Relaxed structures: Fm-3m NaF(100) on R3m KBrO3(11-20)

8 cells of NaF(100) on 3 of KBrO3(11-20), with [01-3] along [2-201]; the film is strained by +3.6% and −4.7% in the plane and +0.5% along its normal. The learned potential PET-MAD placed the film on the substrate, for up to three pairs of terminations. DFT then relaxed up to 6 Å on each side of the interface, with the rest of the substrate held and the rest of the film rigid, and the same atoms of each slab alone.

The interface (21 Br, 64 F, 21 K, 64 Na and 63 O atoms), relaxed in r2SCAN+rVV10:
233
Lattice="-3.7367 6.2914 0 -9.2344 -6.2914 0 0 0 51.2" pbc="T T F"
O -10.828 -1.426 6.635
O -6.504 -1.426 6.635
O -2.18 -1.426 6.635
Br -11.013 -2.824 7.514
Br -6.689 -2.824 7.514
Br -6.102 3.468 7.514
O -9.496 -3.494 7.635
O -5.172 -3.494 7.635
O -4.585 2.798 7.635
K -8.721 -0.009 7.815
K -4.397 -0.009 7.815
K -0.074 -0.009 7.815
O -11.328 -2.247 9.044
O -7.005 -2.247 9.044
O -6.418 4.045 9.044
O -10.978 1.011 9.349
O -6.654 1.011 9.349
O -2.33 1.011 9.349
K -9.055 -3.283 10.616
K -8.468 3.009 10.616
K -4.144 3.009 10.616
O -9.217 -0.412 10.659
O -4.893 -0.412 10.659
Br -10.838 -0.02 10.655
Br -6.514 -0.02 10.655
Br -2.191 -0.02 10.655
O -4.306 5.88 10.659
O -11.008 0.98 11.978
O -6.684 0.98 11.978
O -2.36 0.98 11.978
O -11.301 -2.165 12.298
O -6.977 -2.165 12.298
O -6.391 4.126 12.298
O -9.505 -3.568 13.614
Br -6.811 -3.187 13.614
K -8.76 -0.144 13.614
K -4.436 -0.144 13.614
O -8.918 2.724 13.614
O -4.594 2.724 13.614
Br -6.224 3.104 13.614
Br -1.901 3.104 13.614
K -3.849 6.147 13.614
O -11.301 -2.165 14.929
O -6.977 -2.165 14.929
O -6.391 4.126 14.929
O -11.008 0.98 15.25
O -6.684 0.98 15.25
O -2.36 0.98 15.25
K -9.053 -3.29 16.565
O -9.211 -0.422 16.565
O -4.888 -0.422 16.565
Br -10.841 -0.041 16.565
Br -6.518 -0.041 16.565
Br -2.194 -0.041 16.565
K -8.466 3.002 16.565
K -4.143 3.002 16.565
O -4.301 5.87 16.565
O -11.008 0.98 17.881
O -6.684 0.98 17.881
O -2.36 0.98 17.881
O -11.301 -2.165 18.201
O -6.977 -2.165 18.201
O -6.391 4.126 18.201
O -9.505 -3.568 19.517
Br -6.811 -3.187 19.517
K -8.76 -0.144 19.517
K -4.436 -0.144 19.517
O -8.918 2.724 19.517
O -4.594 2.724 19.517
Br -6.224 3.104 19.517
Br -1.901 3.104 19.517
K -3.849 6.147 19.517
O -11.301 -2.165 20.833
O -6.977 -2.165 20.833
O -6.391 4.126 20.833
O -11.008 0.98 21.153
O -6.684 0.98 21.153
O -2.36 0.98 21.153
K -9.042 -3.29 22.442
K -8.509 2.956 22.397
O -9.223 -0.373 22.509
O -4.887 -0.378 22.487
Br -10.853 -0.02 22.482
Br -6.508 -0.01 22.484
Br -2.2 -0.011 22.483
K -4.134 3.015 22.454
O -4.319 5.881 22.497
O -11.039 1.001 23.784
O -6.669 1.028 23.779
O -2.329 1.039 23.775
O -6.892 -2.391 23.947
O -6.546 3.987 23.907
O -11.185 -2.335 23.998
K -8.742 0.148 25.345
O -4.571 2.995 25.317
K -4.403 0.237 25.396
K -0.181 0.237 25.408
Br -6.139 3.533 25.441
Br -11.022 -2.709 25.6
Br -6.715 -2.744 25.556
O -5.242 -3.499 25.713
O -9.46 -3.269 25.741
O -2.292 -1.293 26.208
O -6.493 -1.227 26.194
O -11.011 -1.208 26.318
F -4.405 0.472 28.292
F -1.094 0.465 28.341
F -7.695 0.488 28.383
Na -8.878 -4.233 28.493
F -7.377 -2.709 28.507
Na -9.175 -1.145 28.473
Na -5.888 -1.128 28.453
Na -2.577 -1.139 28.482
F -10.874 0.526 28.5
Na -6.147 2.033 28.543
Na -9.35 2.078 28.477
Na -3.061 5.142 28.479
F -10.624 -2.776 28.598
F -4.087 -2.685 28.562
Na -2.902 2.002 28.551
F -4.582 3.555 28.555
F -8.87 -4.263 30.803
Na -10.617 -2.701 30.827
Na -7.372 -2.69 30.78
Na -4.126 -2.677 30.799
F -9.126 -1.116 30.776
F -5.888 -1.097 30.759
F -2.626 -1.095 30.775
Na -4.38 0.443 30.77
Na -10.86 0.472 30.776
Na -7.643 0.461 30.753
Na -1.109 0.451 30.758
F -9.354 2.038 30.796
F -6.11 2.007 30.794
F -2.876 1.994 30.804
Na -4.616 3.599 30.803
F -3.122 5.179 30.788
Na -8.864 -4.264 33.086
F -10.617 -2.69 33.097
F -7.371 -2.686 33.082
F -4.126 -2.682 33.083
Na -9.118 -1.113 33.078
Na -5.881 -1.11 33.074
Na -2.628 -1.11 33.081
F -10.858 0.458 33.085
F -7.62 0.458 33.076
F -4.376 0.452 33.079
F -1.127 0.455 33.08
Na -9.361 2.031 33.082
Na -6.12 2.025 33.083
Na -2.874 2.02 33.089
F -4.621 3.602 33.086
Na -3.124 5.18 33.084
F -8.869 -4.261 35.38
Na -10.613 -2.688 35.38
Na -7.371 -2.688 35.38
Na -4.128 -2.688 35.38
F -9.116 -1.116 35.38
F -5.873 -1.116 35.38
F -2.63 -1.116 35.38
Na -10.86 0.457 35.38
Na -7.618 0.457 35.38
Na -4.375 0.457 35.38
Na -1.132 0.457 35.38
F -9.363 2.03 35.38
F -6.12 2.03 35.38
F -2.877 2.03 35.38
Na -4.622 3.603 35.38
F -3.124 5.176 35.38
Na -8.869 -4.261 37.665
F -10.613 -2.688 37.665
F -7.371 -2.688 37.665
F -4.128 -2.688 37.665
Na -9.116 -1.116 37.665
Na -5.873 -1.116 37.665
Na -2.63 -1.116 37.665
F -10.86 0.457 37.665
F -7.618 0.457 37.665
F -4.375 0.457 37.665
F -1.132 0.457 37.665
Na -9.363 2.03 37.665
Na -6.12 2.03 37.665
Na -2.877 2.03 37.665
F -4.622 3.603 37.665
Na -3.124 5.176 37.665
F -8.869 -4.261 39.951
Na -10.613 -2.688 39.951
Na -7.371 -2.688 39.951
Na -4.128 -2.688 39.951
F -9.116 -1.116 39.951
F -5.873 -1.116 39.951
F -2.63 -1.116 39.951
Na -10.86 0.457 39.951
Na -7.618 0.457 39.951
Na -4.375 0.457 39.951
Na -1.132 0.457 39.951
F -9.363 2.03 39.951
F -6.12 2.03 39.951
F -2.877 2.03 39.951
Na -4.622 3.603 39.951
F -3.124 5.176 39.951
F -10.608 -2.684 42.245
F -7.365 -2.684 42.245
F -4.122 -2.684 42.245
F -10.855 0.462 42.245
F -7.612 0.462 42.245
F -4.369 0.462 42.245
F -1.126 0.462 42.245
F -4.616 3.608 42.245
Na -8.863 -4.259 42.251
Na -9.11 -1.113 42.251
Na -5.867 -1.113 42.251
Na -2.624 -1.113 42.251
Na -9.357 2.033 42.251
Na -6.114 2.033 42.251
Na -2.871 2.033 42.251
Na -3.118 5.178 42.251
Na -10.613 -2.69 44.53
Na -7.371 -2.69 44.53
Na -4.128 -2.69 44.53
Na -10.86 0.456 44.53
Na -7.618 0.456 44.53
Na -4.375 0.456 44.53
Na -1.132 0.456 44.53
Na -4.622 3.601 44.53
F -8.867 -4.263 44.567
F -9.114 -1.117 44.567
F -5.871 -1.117 44.567
F -2.628 -1.117 44.567
F -9.361 2.029 44.567
F -6.118 2.029 44.567
F -2.875 2.029 44.567
F -3.122 5.174 44.567

The strained slab of Fm-3m NaF(100) alone (64 F and 64 Na atoms), relaxed in r2SCAN+rVV10:
128
Lattice="-3.7367 6.2914 0 -9.2344 -6.2914 0 0 0 30.24" pbc="T T F"
Na -8.867 -4.258 7.103
F -10.611 -2.686 7.087
F -7.367 -2.687 7.086
F -4.125 -2.687 7.086
Na -9.113 -1.113 7.103
Na -5.87 -1.114 7.104
Na -2.629 -1.112 7.096
F -10.858 0.46 7.087
F -7.614 0.459 7.086
F -4.372 0.46 7.084
F -1.13 0.46 7.084
Na -9.36 2.033 7.102
Na -6.118 2.033 7.102
Na -2.877 2.035 7.103
F -4.62 3.606 7.085
Na -3.123 5.18 7.101
F -8.867 -4.259 9.393
Na -10.616 -2.682 9.39
Na -7.367 -2.689 9.389
Na -4.123 -2.689 9.391
F -9.113 -1.114 9.394
F -5.869 -1.116 9.394
F -2.628 -1.113 9.391
Na -10.859 0.46 9.391
Na -7.616 0.458 9.389
Na -4.372 0.458 9.389
Na -1.132 0.461 9.388
F -9.358 2.03 9.393
F -6.117 2.031 9.394
F -2.876 2.033 9.392
Na -4.625 3.609 9.388
F -3.123 5.179 9.392
Na -8.868 -4.257 11.689
F -10.612 -2.685 11.69
F -7.368 -2.687 11.69
F -4.125 -2.688 11.69
Na -9.112 -1.114 11.689
Na -5.87 -1.115 11.689
Na -2.627 -1.115 11.69
F -10.858 0.459 11.689
F -7.614 0.459 11.69
F -4.372 0.459 11.689
F -1.13 0.46 11.689
Na -9.357 2.029 11.69
Na -6.115 2.029 11.69
Na -2.876 2.033 11.689
F -4.62 3.606 11.688
Na -3.124 5.18 11.69
F -8.866 -4.259 13.986
Na -10.611 -2.686 13.986
Na -7.368 -2.686 13.986
Na -4.125 -2.686 13.986
F -9.113 -1.114 13.986
F -5.87 -1.114 13.986
F -2.627 -1.114 13.986
Na -10.858 0.459 13.986
Na -7.615 0.459 13.986
Na -4.372 0.459 13.986
Na -1.129 0.459 13.986
F -9.36 2.032 13.986
F -6.117 2.032 13.986
F -2.874 2.032 13.986
Na -4.619 3.605 13.986
F -3.121 5.178 13.986
Na -8.866 -4.259 16.271
F -10.611 -2.686 16.271
F -7.368 -2.686 16.271
F -4.125 -2.686 16.271
Na -9.113 -1.114 16.271
Na -5.87 -1.114 16.271
Na -2.627 -1.114 16.271
F -10.858 0.459 16.271
F -7.615 0.459 16.271
F -4.372 0.459 16.271
F -1.129 0.459 16.271
Na -9.36 2.032 16.271
Na -6.117 2.032 16.271
Na -2.874 2.032 16.271
F -4.619 3.605 16.271
Na -3.121 5.178 16.271
F -8.866 -4.259 18.557
Na -10.611 -2.686 18.557
Na -7.368 -2.686 18.557
Na -4.125 -2.686 18.557
F -9.113 -1.114 18.557
F -5.87 -1.114 18.557
F -2.627 -1.114 18.557
Na -10.858 0.459 18.557
Na -7.615 0.459 18.557
Na -4.372 0.459 18.557
Na -1.129 0.459 18.557
F -9.36 2.032 18.557
F -6.117 2.032 18.557
F -2.874 2.032 18.557
Na -4.619 3.605 18.557
F -3.121 5.178 18.557
Na -8.86 -4.257 20.857
F -10.605 -2.682 20.851
F -7.362 -2.682 20.851
F -4.12 -2.682 20.851
Na -9.107 -1.111 20.857
Na -5.864 -1.111 20.857
Na -2.622 -1.111 20.857
F -10.852 0.464 20.851
F -7.609 0.464 20.851
F -4.367 0.464 20.851
F -1.124 0.464 20.851
Na -9.354 2.035 20.857
Na -6.111 2.035 20.857
Na -2.869 2.035 20.857
F -4.614 3.61 20.851
Na -3.116 5.181 20.857
Na -10.611 -2.688 23.136
Na -7.368 -2.688 23.136
Na -4.125 -2.688 23.136
Na -10.858 0.458 23.136
Na -7.615 0.458 23.136
Na -4.372 0.458 23.136
Na -1.129 0.458 23.136
Na -4.619 3.603 23.136
F -8.864 -4.261 23.173
F -9.111 -1.115 23.173
F -5.868 -1.115 23.173
F -2.625 -1.115 23.173
F -9.358 2.031 23.173
F -6.115 2.031 23.173
F -2.872 2.031 23.173
F -3.119 5.176 23.173
